Relaxed surfaces of B5S3Se2 (R-3m)

Miller indices refer to the conventional cell with roughly a = 3.1 Å, c = 103.8 Å. A slab's termination, or an adsorbate's site, needn't be the most stable one. Unless it was free, the lattice is the bulk crystal's, which may come from another functional.

A (0001) slab (10 B, 6 S and 4 Se atoms), relaxed in r2SCAN+rVV10 with the first 12 atoms held:
20
Lattice="3.1359 0 0 -1.5679 2.7157 0 0 0 45.075" pbc="T T F"
S 1.568 0.905 13.691
B 0 1.81 14.508
B 0 1.81 16.203
S 0 0 17.02
Se 0 1.81 20.529
B 0 0 21.475
B 0 0 23.157
Se 1.568 0.905 24.104
Se 0 0 27.712
B 1.568 0.905 28.659
B 1.568 0.905 30.341
Se 0 1.81 31.287
S 0 0 6.95
B 1.568 0.905 7.767
B 1.568 0.905 9.462
S 0 1.81 10.279
S 1.568 0.905 34.796
B 0 1.81 35.613
B 0 1.81 37.308
S 0 0 38.125
